Relaxed crystal structures

BaAl3Ge (I4mm), relaxed in r2SCAN:
{"group": "I4mm", "cell": {"a": 4.579, "c": 11.002}, "sites": [["Ba", "2a", 0, 0, 0], ["Al", "4b", 0, 0.5, 0.2527], ["Ge", "2a", 0, 0, 0.3823], ["Al", "2a", 0, 0, 0.628]]}

BaAl6Ge2 (P4/mmm), relaxed in r2SCAN:
{"group": "P4/mmm", "cell": {"a": 4.023, "c": 11.282}, "sites": [["Ba", "1a", 0, 0, 0], ["Ge", "2h", 0.5, 0.5, 0.174], ["Al", "4i", 0, 0.5, 0.3196], ["Al", "1b", 0, 0, 0.5], ["Al", "1d", 0.5, 0.5, 0.5]]}

BaAl6Ge2 (P4/mmm), relaxed in PBEsol:
{"group": "P4/mmm", "cell": {"a": 4.043, "c": 10.98}, "sites": [["Ba", "1a", 0, 0, 0], ["Ge", "2h", 0.5, 0.5, 0.1642], ["Al", "4i", 0, 0.5, 0.3146], ["Al", "1b", 0, 0, 0.5], ["Al", "1d", 0.5, 0.5, 0.5]]}

BaNi2Ge (Pmmn), relaxed in r2SCAN:
{"group": "Pmmn", "origin": 2, "cell": {"a": 5.201, "b": 4.035, "c": 10.162}, "sites": [["Ba", "2a", 0.25, 0.25, 0.7109], ["Ni", "4f", 0.017, 0.25, 0.0815], ["Ge", "2b", 0.25, 0.75, 0.0991]]}

BaIn3Ge (I4mm), relaxed in r2SCAN:
{"group": "I4mm", "cell": {"a": 5.078, "c": 11.134}, "sites": [["Ba", "2a", 0, 0, 0], ["In", "4b", 0, 0.5, 0.2589], ["Ge", "2a", 0, 0, 0.379], ["In", "2a", 0, 0, 0.6219]]}

BaTl3Ge (I4mm), relaxed in PBEsol:
{"group": "I4mm", "cell": {"a": 5.167, "c": 11.186}, "sites": [["Ba", "2a", 0, 0, 0], ["Tl", "4b", 0, 0.5, 0.2552], ["Ge", "2a", 0, 0, 0.3674], ["Tl", "2a", 0, 0, 0.6096]]}

BaIn6Ge2 (P4/mmm), relaxed in r2SCAN:
{"group": "P4/mmm", "cell": {"a": 4.637, "c": 11.241}, "sites": [["Ba", "1a", 0, 0, 0], ["Ge", "2h", 0.5, 0.5, 0.1127], ["In", "4i", 0, 0.5, 0.2775], ["In", "1b", 0, 0, 0.5], ["In", "1d", 0.5, 0.5, 0.5]]}

BaHg4In2Ge2 (P4/mmm), relaxed in PBEsol:
{"group": "P4/mmm", "cell": {"a": 4.775, "c": 9.747}, "sites": [["Ba", "1a", 0, 0, 0], ["Ge", "2h", 0.5, 0.5, 0.1285], ["Hg", "4i", 0, 0.5, 0.2848], ["In", "1b", 0, 0, 0.5], ["In", "1d", 0.5, 0.5, 0.5]]}
